Relaxed structures from a DFT study of these cases:
- H2 adsorbed on amorphous MoO3 with 4.1 OH per nm² (a model of molybdenum's native oxide), carrying the product of O-H* + MoO2Cl2 → O-MoO2Cl* + HCl
- the reaction MoO2Cl* + H2 → MoHO2* + HCl on amorphous MoO3 with 4.1 OH per nm² (a model of molybdenum's native oxide), carrying the product of O-H* + MoO2Cl2 → O-MoO2Cl* + HCl
- the reaction MoO2Cl* + H2 → MoHOCl(OH)* on amorphous MoO3 with 4.1 OH per nm² (a model of molybdenum's native oxide), carrying the product of O-H* + MoO2Cl2 → O-MoO2Cl* + HCl
- the reaction MoO2Cl* + H2 → (MoO2Cl·H2)* (with its H-H bond parted) on amorphous MoO3 with 4.1 OH per nm² (a model of molybdenum's native oxide), carrying the product of O-H* + MoO2Cl2 → O-MoO2Cl* + HCl

They can include metastable forms and reference structures, such as a clean host or a free molecule. Learned potentials proposed many of the starting structures, and made any amorphous part.

A slab (ClH7Mo25O77), relaxed in r2SCAN+rVV10 with the first 43 atoms held:
110
Lattice="13 0 0 -6.5 11.2583 0 0 0 27.5" pbc="T T F"
O -2.15 4.494 6
O -0.95 9.185 7.228
O 8.567 1.091 7.396
Mo -2.117 4.834 7.626
O -1.539 6.527 7.747
O 6.435 5.624 7.984
O 9.152 5.327 8.115
O -0.499 4.086 8.322
O 10.257 3.019 8.43
O 5.812 8.746 8.506
O 2.169 2.164 8.592
O 3.189 4.625 8.637
Mo -1.074 8.255 8.609
O 0.763 7.199 8.722
Mo 8.962 1.84 8.828
O 2.924 8.847 8.979
O 7.749 3.328 9.081
Mo 7.602 5.463 9.164
O -2.623 8.65 9.317
O 4.824 2.537 9.488
Mo 2.947 3.269 9.6
O 0.022 9.267 9.84
O 9.829 0.616 9.915
O -0.38 1.605 9.936
O 7.693 7.056 9.885
Mo 1.635 8.255 9.87
Mo -0.29 3.282 9.985
O -5.095 9.765 10.029
O 7.378 1.193 10.089
Mo 6.277 8.704 10.109
O -2.503 11.09 10.23
Mo 6.331 2.698 10.397
O 1.331 3.843 10.587
O 6.424 4.612 10.554
O -1.199 6.78 10.633
O 5.244 7.024 10.683
O 5.21 9.742 10.908
Mo -3.538 9.984 10.949
O 9.081 5.018 10.977
O -1.529 3.874 11.064
O 2.178 7.141 11.236
O 3.85 4.557 11.278
O 2.118 9.838 11.312
O 3.041 2.059 11.464
Mo 9.03 0.245 11.624
O 9.101 2.456 11.687
Mo 4.908 5.762 11.894
O -2.703 8.592 11.979
O 5.969 2.431 12.052
Mo 9.688 4.041 12.26
Mo -1.496 7.237 12.254
O 7.2 8.279 12.338
O -4.085 10.91 12.344
O 10.342 0.193 12.651
O 0.163 7.739 12.747
O 7.568 0.53 12.85
O -2.125 5.753 12.965
Mo 2.801 1.714 13.15
O 0.864 2.109 13.05
O 6.108 5.154 13.106
O 3.894 6.656 13.091
Mo 1.952 7.021 13.22
O 11.095 3.036 13.517
O 8.627 4.377 13.605
O 4.536 0.758 13.654
O 1.425 5.532 13.808
O 3.339 3.127 13.878
Mo 6.313 1.162 14.008
Mo 7.154 8.372 14.074
Mo -0.519 2.24 14.245
O -1.802 8.12 14.426
O 2.137 8.12 14.514
O 6.629 2.793 14.648
O 5.698 9.176 14.597
O -4.438 9.188 14.749
O 12.02 0.68 14.805
O 7.356 6.712 14.843
O 2.099 0.804 14.915
Mo 6.834 4.764 14.892
H 2.777 9.55 15.041
H -2.25 10.905 14.958
O 6.568 0.16 15.33
O 3.22 10.383 15.338
O -0.079 3.201 15.657
H 8.679 6.844 15.717
O -2.471 10.504 15.835
O 5.502 4.927 15.864
Mo -2.396 8.514 15.986
O 8.252 4.537 16.275
O -3.473 6.868 16.253
Mo 4.801 10.342 16.278
Mo -4.434 11.061 16.399
O 6.893 10.557 16.559
O -1.335 5.481 16.771
O -1.128 8.246 17.031
Mo 9.746 4.961 17.192
O 4.73 8.922 17.176
O 11.109 0.368 17.41
O -3.805 9.336 17.368
O 10.619 3.414 17.51
Mo -0.402 4.116 17.479
Cl 1.821 4.524 17.487
O 2.245 0.939 17.648
H -4.489 8.792 17.774
H 12.1 1.444 17.892
H 0.697 1.718 18.088
O -0.196 2.12 18.173
O 9.289 5.49 18.711
O -0.519 4.59 19.295
H -1.195 4.139 19.821

A slab (ClH7Mo25O77), relaxed in r2SCAN+rVV10 with the first 43 atoms held:
110
Lattice="13 0 0 -6.5 11.2583 0 0 0 27.5" pbc="T T F"
O -2.151 4.494 6
O -0.95 9.185 7.229
O 8.567 1.091 7.396
Mo -2.117 4.834 7.626
O -1.539 6.527 7.747
O 6.435 5.624 7.984
O 9.152 5.327 8.115
O -0.499 4.087 8.322
O 10.257 3.019 8.43
O 5.813 8.746 8.506
O 2.169 2.164 8.592
O 3.189 4.625 8.637
Mo -1.074 8.255 8.609
O 0.763 7.199 8.722
Mo 8.963 1.84 8.828
O 2.924 8.847 8.979
O 7.749 3.328 9.081
Mo 7.602 5.463 9.164
O -2.623 8.65 9.317
O 4.824 2.537 9.488
Mo 2.947 3.269 9.6
O 0.022 9.267 9.84
O 9.829 0.616 9.915
O -0.38 1.605 9.937
O 7.693 7.056 9.885
Mo 1.635 8.255 9.87
Mo -0.291 3.282 9.985
O -5.095 9.765 10.029
O 7.378 1.193 10.089
Mo 6.277 8.704 10.109
O -2.503 11.09 10.23
Mo 6.331 2.698 10.397
O 1.331 3.843 10.587
O 6.424 4.612 10.554
O -1.199 6.78 10.633
O 5.244 7.024 10.683
O 5.21 9.742 10.907
Mo -3.538 9.984 10.949
O 9.081 5.018 10.977
O -1.529 3.874 11.064
O 2.178 7.141 11.236
O 3.85 4.557 11.278
O 2.118 9.838 11.312
O 3.036 2.048 11.46
Mo 9.026 0.252 11.624
O 9.054 2.45 11.696
Mo 4.898 5.77 11.887
O -2.707 8.59 11.985
O 5.969 2.443 12.055
Mo 9.659 4.034 12.284
Mo -1.504 7.229 12.257
O 7.135 8.28 12.365
O -4.088 10.895 12.351
O 10.32 0.198 12.675
O 7.537 0.513 12.847
O 0.159 7.762 12.755
O -2.127 5.74 12.946
Mo 2.761 1.679 13.14
O 0.864 2.021 13.068
O 6.135 5.147 13.073
O 3.919 6.688 13.078
Mo 1.963 7.129 13.221
O 11.083 3.049 13.448
O 4.579 0.698 13.59
O 8.606 4.398 13.623
O 3.353 3.06 13.892
O 1.494 5.673 13.918
Mo 6.284 1.172 13.98
Mo 7.106 8.392 14.099
Mo -0.534 2.298 14.263
O -1.838 7.943 14.447
O 2.225 8.306 14.435
O 6.518 2.87 14.623
O -4.426 9.088 14.739
O 5.729 9.347 14.657
O 7.14 6.734 14.847
O 2.229 0.71 14.925
Mo 6.669 4.754 14.902
H -2.161 10.625 14.939
O 12.031 0.798 15.025
H 2.883 9.632 15.128
O 6.587 0.25 15.345
O 0.035 3.373 15.461
O 3.366 10.425 15.487
O 5.221 4.98 15.687
O -2.379 10.279 15.827
H 8.597 6.729 15.878
Mo -2.404 8.268 16.038
O 9.967 2.928 16.221
O 7.873 4.67 16.246
O -3.524 6.664 16.318
Mo 4.969 10.373 16.354
Mo -4.287 10.991 16.421
O -6.004 10.579 16.656
O -1.454 5.083 16.834
Mo 9.75 4.471 16.887
O -1.113 7.951 17.038
Cl 2.163 4.587 17.115
O 4.872 8.927 17.184
O -3.759 9.194 17.36
O 2.578 0.816 17.637
O 11.235 0.361 17.654
Mo 0.005 4.233 17.703
H 11.71 1.223 17.794
H -4.442 8.712 17.838
O -0.346 2.595 18.037
O 9.477 4.237 18.525
O -0.045 4.981 19.2
H -3.867 7.619 23.256
H -3.486 7.139 23.674

A slab (ClH7Mo25O77), relaxed in r2SCAN+rVV10 with the first 43 atoms held:
110
Lattice="13 0 0 -6.5 11.2583 0 0 0 27.5" pbc="T T F"
O -2.151 4.494 6
O -0.95 9.185 7.229
O 8.567 1.091 7.396
Mo -2.117 4.834 7.626
O -1.539 6.527 7.747
O 6.435 5.624 7.984
O 9.152 5.327 8.115
O -0.499 4.087 8.322
O 10.257 3.019 8.43
O 5.813 8.746 8.506
O 2.169 2.164 8.592
O 3.189 4.625 8.637
Mo -1.074 8.255 8.609
O 0.763 7.199 8.722
Mo 8.963 1.84 8.828
O 2.924 8.847 8.979
O 7.749 3.328 9.081
Mo 7.602 5.463 9.164
O -2.623 8.65 9.317
O 4.824 2.537 9.488
Mo 2.947 3.269 9.6
O 0.022 9.267 9.84
O 9.829 0.616 9.915
O -0.38 1.605 9.937
O 7.693 7.056 9.885
Mo 1.635 8.255 9.87
Mo -0.291 3.282 9.985
O -5.095 9.765 10.029
O 7.378 1.193 10.089
Mo 6.277 8.704 10.109
O -2.503 11.09 10.23
Mo 6.331 2.698 10.397
O 1.331 3.843 10.587
O 6.424 4.612 10.554
O -1.199 6.78 10.633
O 5.244 7.024 10.683
O 5.21 9.742 10.907
Mo -3.538 9.984 10.949
O 9.081 5.018 10.977
O -1.529 3.874 11.064
O 2.178 7.141 11.236
O 3.85 4.557 11.278
O 2.118 9.838 11.312
O 3.034 2.048 11.462
Mo 9.027 0.252 11.624
O 9.054 2.45 11.695
Mo 4.898 5.77 11.887
O -2.707 8.589 11.986
O 5.969 2.444 12.055
Mo 9.659 4.034 12.284
Mo -1.504 7.229 12.257
O 7.137 8.28 12.365
O -4.089 10.895 12.351
O 10.321 0.197 12.676
O 7.538 0.513 12.847
O 0.159 7.762 12.755
O -2.127 5.74 12.946
Mo 2.761 1.681 13.143
O 0.865 2.024 13.076
O 6.135 5.148 13.073
O 3.918 6.687 13.078
Mo 1.962 7.127 13.221
O 11.083 3.048 13.446
O 4.58 0.699 13.591
O 8.606 4.397 13.623
O 3.355 3.063 13.892
O 1.493 5.669 13.914
Mo 6.285 1.172 13.98
Mo 7.109 8.391 14.099
Mo -0.537 2.299 14.267
O -1.837 7.942 14.449
O 2.224 8.301 14.438
O 6.518 2.87 14.623
O -4.424 9.089 14.739
O 5.732 9.346 14.658
O 7.145 6.734 14.847
O 2.232 0.711 14.927
Mo 6.672 4.754 14.901
H -2.159 10.625 14.942
O 12.03 0.797 15.025
H 2.883 9.625 15.13
O 6.588 0.25 15.346
O 0.027 3.374 15.468
O 3.367 10.418 15.488
O 5.224 4.982 15.687
O -2.377 10.278 15.83
H 8.601 6.726 15.879
Mo -2.401 8.268 16.04
O 9.976 2.933 16.215
O 7.877 4.669 16.245
O -3.521 6.662 16.321
Mo 4.971 10.37 16.354
Mo -4.286 10.99 16.422
O -6.003 10.579 16.656
Mo 9.753 4.47 16.892
O -1.453 5.086 16.852
O -1.109 7.951 17.039
Cl 2.163 4.585 17.111
O 4.875 8.924 17.185
O -3.758 9.192 17.361
O 2.58 0.814 17.641
O 11.236 0.359 17.654
Mo 0.009 4.231 17.711
H 11.712 1.22 17.796
H -4.441 8.71 17.839
O -0.344 2.593 18.043
O 9.471 4.225 18.526
O -0.03 4.975 19.211
H 0.978 7.274 22.474
H 0.398 7.735 22.453

A slab (ClH5Mo25O77), relaxed in r2SCAN+rVV10 with the first 43 atoms held:
108
Lattice="13 0 0 -6.5 11.2583 0 0 0 27.5" pbc="T T F"
O -2.15 4.494 6
O -0.95 9.185 7.228
O 8.567 1.091 7.396
Mo -2.117 4.834 7.626
O -1.539 6.527 7.747
O 6.435 5.624 7.984
O 9.152 5.327 8.115
O -0.499 4.086 8.322
O 10.257 3.019 8.43
O 5.812 8.746 8.506
O 2.169 2.164 8.592
O 3.189 4.625 8.637
Mo -1.074 8.255 8.609
O 0.763 7.199 8.722
Mo 8.962 1.84 8.828
O 2.924 8.847 8.979
O 7.749 3.328 9.081
Mo 7.602 5.463 9.164
O -2.623 8.65 9.317
O 4.824 2.537 9.488
Mo 2.947 3.269 9.6
O 0.022 9.267 9.84
O 9.829 0.616 9.915
O -0.38 1.605 9.936
O 7.693 7.056 9.885
Mo 1.635 8.255 9.87
Mo -0.29 3.282 9.985
O -5.095 9.765 10.029
O 7.378 1.193 10.089
Mo 6.277 8.704 10.109
O -2.503 11.09 10.23
Mo 6.331 2.698 10.397
O 1.331 3.843 10.587
O 6.424 4.612 10.554
O -1.199 6.78 10.633
O 5.244 7.024 10.683
O 5.21 9.742 10.908
Mo -3.538 9.984 10.949
O 9.081 5.018 10.977
O -1.529 3.874 11.064
O 2.178 7.141 11.236
O 3.85 4.557 11.278
O 2.118 9.838 11.312
O 3.031 2.051 11.452
Mo 9.027 0.25 11.623
O 9.082 2.45 11.714
Mo 4.907 5.762 11.885
O -2.704 8.596 11.981
O 5.97 2.443 12.055
Mo 9.672 4.043 12.283
Mo -1.504 7.235 12.256
O -4.092 10.901 12.345
O 7.117 8.257 12.356
O 10.326 0.194 12.666
O 7.537 0.509 12.844
O 0.161 7.745 12.768
O -2.139 5.754 12.943
Mo 2.755 1.693 13.137
O 0.858 2.066 13.052
O 6.127 5.128 13.09
O 3.912 6.662 13.076
Mo 1.938 7.021 13.211
O 11.113 3.131 13.516
O 4.57 0.702 13.588
O 8.611 4.398 13.62
O 1.446 5.505 13.738
O 3.365 3.07 13.879
Mo 6.28 1.156 13.979
Mo 7.075 8.37 14.091
Mo -0.518 2.3 14.275
O -1.874 7.975 14.439
O 2.168 8.073 14.543
O 6.547 2.848 14.622
O 5.684 9.288 14.647
O -4.485 9.12 14.734
O 2.181 0.741 14.893
O 11.956 0.763 14.913
Mo 6.708 4.734 14.903
O 7.146 6.714 14.854
H -2.232 10.671 14.913
H 2.851 9.421 15.079
O 6.577 0.226 15.34
O 3.315 10.264 15.35
O 0.074 3.244 15.567
O 5.282 4.936 15.731
O -2.449 10.325 15.802
H 8.528 6.788 15.896
Mo -2.459 8.323 16.019
O 7.958 4.63 16.223
O -3.587 6.742 16.326
Mo 4.87 10.427 16.282
Mo -4.367 11.028 16.4
O 10.075 2.887 16.478
O -1.469 5.206 16.453
O -6.105 10.695 16.629
O 1.564 5.362 16.669
Mo 9.833 4.551 16.847
O -1.173 8.046 17.037
H 10.609 1.411 17.105
O 4.887 9.087 17.276
O -3.842 9.247 17.336
O 10.883 0.508 17.421
Mo 0.161 4.858 17.438
O 2.55 0.838 17.61
H -4.512 8.755 17.822
Cl 0.344 2.876 18.53
O 9.718 4.622 18.514
O -0.017 5.914 18.728

A slab (ClH5Mo25O77), relaxed in r2SCAN+rVV10 with the first 43 atoms held:
108
Lattice="13 0 0 -6.5 11.2583 0 0 0 27.5" pbc="T T F"
O -2.151 4.494 6
O -0.95 9.185 7.229
O 8.567 1.091 7.396
Mo -2.117 4.834 7.626
O -1.539 6.527 7.747
O 6.435 5.624 7.984
O 9.152 5.327 8.115
O -0.499 4.087 8.322
O 10.257 3.019 8.43
O 5.813 8.746 8.506
O 2.169 2.164 8.592
O 3.189 4.625 8.637
Mo -1.074 8.255 8.609
O 0.763 7.199 8.722
Mo 8.963 1.84 8.828
O 2.924 8.847 8.979
O 7.749 3.328 9.081
Mo 7.602 5.463 9.164
O -2.623 8.65 9.317
O 4.824 2.537 9.488
Mo 2.947 3.269 9.6
O 0.022 9.267 9.84
O 9.829 0.616 9.915
O -0.38 1.605 9.937
O 7.693 7.056 9.885
Mo 1.635 8.255 9.87
Mo -0.291 3.282 9.985
O -5.095 9.765 10.029
O 7.378 1.193 10.089
Mo 6.277 8.704 10.109
O -2.503 11.09 10.23
Mo 6.331 2.698 10.397
O 1.331 3.843 10.587
O 6.424 4.612 10.554
O -1.199 6.78 10.633
O 5.244 7.024 10.683
O 5.21 9.742 10.907
Mo -3.538 9.984 10.949
O 9.081 5.018 10.977
O -1.529 3.874 11.064
O 2.178 7.141 11.236
O 3.85 4.557 11.278
O 2.118 9.838 11.312
O 3.035 2.048 11.462
Mo 9.026 0.252 11.624
O 9.053 2.451 11.697
Mo 4.898 5.77 11.887
O -2.706 8.59 11.986
O 5.969 2.444 12.055
Mo 9.659 4.034 12.284
Mo -1.503 7.23 12.256
O 7.138 8.281 12.365
O -4.089 10.895 12.35
O 10.32 0.197 12.676
O 7.537 0.512 12.847
O 0.16 7.764 12.754
O -2.126 5.742 12.947
Mo 2.762 1.682 13.143
O 0.866 2.025 13.075
O 6.135 5.148 13.073
O 3.918 6.687 13.078
Mo 1.962 7.128 13.221
O 11.083 3.049 13.447
O 4.58 0.7 13.592
O 8.605 4.399 13.623
O 3.356 3.064 13.892
O 1.492 5.671 13.916
Mo 6.285 1.173 13.981
Mo 7.109 8.393 14.099
Mo -0.535 2.299 14.267
O 2.224 8.302 14.438
O -1.835 7.944 14.45
O 6.52 2.871 14.622
O -4.423 9.088 14.739
O 5.733 9.35 14.656
O 7.141 6.735 14.847
O 2.233 0.712 14.927
Mo 6.671 4.755 14.901
H -2.158 10.626 14.943
O 12.03 0.798 15.025
H 2.883 9.627 15.128
O 6.589 0.251 15.346
O 0.029 3.375 15.468
O 3.366 10.42 15.487
O 5.223 4.98 15.686
O -2.377 10.279 15.83
H 8.601 6.728 15.88
Mo -2.401 8.269 16.04
O 9.972 2.933 16.217
O 7.876 4.671 16.246
O -3.521 6.664 16.321
Mo 4.971 10.371 16.352
Mo -4.285 10.992 16.423
O -6.002 10.581 16.656
O -1.453 5.085 16.85
Mo 9.752 4.472 16.892
O -1.111 7.952 17.041
Cl 2.164 4.58 17.117
O 4.877 8.923 17.18
O -3.759 9.194 17.361
O 2.579 0.817 17.64
O 11.236 0.358 17.654
Mo 0.007 4.23 17.712
H 11.71 1.219 17.797
H -4.442 8.712 17.839
O -0.349 2.593 18.043
O 9.471 4.229 18.526
O -0.034 4.976 19.211

A slab (ClH7Mo25O77), relaxed in r2SCAN+rVV10 with the first 43 atoms held:
110
Lattice="13 0 0 -6.5 11.2583 0 0 0 27.5" pbc="T T F"
O -2.151 4.494 6
O -0.95 9.185 7.229
O 8.567 1.091 7.396
Mo -2.117 4.834 7.626
O -1.539 6.527 7.747
O 6.435 5.624 7.984
O 9.152 5.327 8.115
O -0.499 4.087 8.322
O 10.257 3.019 8.43
O 5.813 8.746 8.506
O 2.169 2.164 8.592
O 3.189 4.625 8.637
Mo -1.074 8.255 8.609
O 0.763 7.199 8.722
Mo 8.963 1.84 8.828
O 2.924 8.847 8.979
O 7.749 3.328 9.081
Mo 7.602 5.463 9.164
O -2.623 8.65 9.317
O 4.824 2.537 9.488
Mo 2.947 3.269 9.6
O 0.022 9.267 9.84
O 9.829 0.616 9.915
O -0.38 1.605 9.937
O 7.693 7.056 9.885
Mo 1.635 8.255 9.87
Mo -0.291 3.282 9.985
O -5.095 9.765 10.029
O 7.378 1.193 10.089
Mo 6.277 8.704 10.109
O -2.503 11.09 10.23
Mo 6.331 2.698 10.397
O 1.331 3.843 10.587
O 6.424 4.612 10.554
O -1.199 6.78 10.633
O 5.244 7.024 10.683
O 5.21 9.742 10.907
Mo -3.538 9.984 10.949
O 9.081 5.018 10.977
O -1.529 3.874 11.064
O 2.178 7.141 11.236
O 3.85 4.557 11.278
O 2.118 9.838 11.312
O 3.017 2.054 11.485
Mo 9.026 0.254 11.627
O 9.067 2.448 11.705
Mo 4.908 5.764 11.883
O -2.689 8.603 11.993
O 5.969 2.441 12.054
Mo 9.657 4.038 12.289
Mo -1.503 7.229 12.257
O 7.178 8.26 12.335
O -4.095 10.896 12.348
O 10.324 0.197 12.671
O 0.165 7.733 12.768
O 7.539 0.515 12.852
O -2.144 5.75 12.946
O 0.857 2.048 13.137
O 6.132 5.134 13.069
O 3.932 6.69 13.073
Mo 2.752 1.679 13.165
Mo 1.968 7.089 13.203
O 11.107 3.089 13.473
O 4.572 0.699 13.596
O 8.592 4.394 13.619
O 1.536 5.595 13.846
O 3.353 3.053 13.923
Mo 6.279 1.168 13.986
Mo 7.12 8.384 14.067
Mo -0.539 2.338 14.331
O -1.82 7.935 14.473
O 2.224 8.228 14.455
O 6.5 2.865 14.631
O 5.746 9.37 14.568
O -4.412 9.065 14.731
O 7.112 6.736 14.834
O 2.219 0.69 14.939
Mo 6.652 4.753 14.914
H 2.87 9.593 15.046
H -2.169 10.617 14.979
O 12 0.833 15.056
O 6.578 0.239 15.348
O 3.345 10.4 15.386
O 0.031 3.401 15.561
O 5.191 4.982 15.685
H 8.601 6.692 15.877
O -2.399 10.265 15.861
Mo -2.421 8.254 16.051
O 9.945 2.954 16.178
O 7.846 4.68 16.243
O -3.524 6.633 16.322
Mo 4.926 10.31 16.295
Mo -4.328 10.956 16.426
H 2.4 5.652 16.456
O -6.048 10.538 16.632
Mo 9.749 4.457 16.94
Cl 1.373 6.276 16.915
O -1.479 5.035 17.033
O 4.82 8.815 17.038
O -1.153 7.947 17.085
H 1.58 3.595 17.445
O -3.807 9.157 17.359
O 11.138 0.212 17.64
O 2.519 0.768 17.659
H 11.578 1.11 17.839
Mo -0.048 3.958 17.82
H -4.499 8.669 17.818
O -0.644 2.375 18.101
O 9.35 4.136 18.539
O 0.232 4.623 19.332
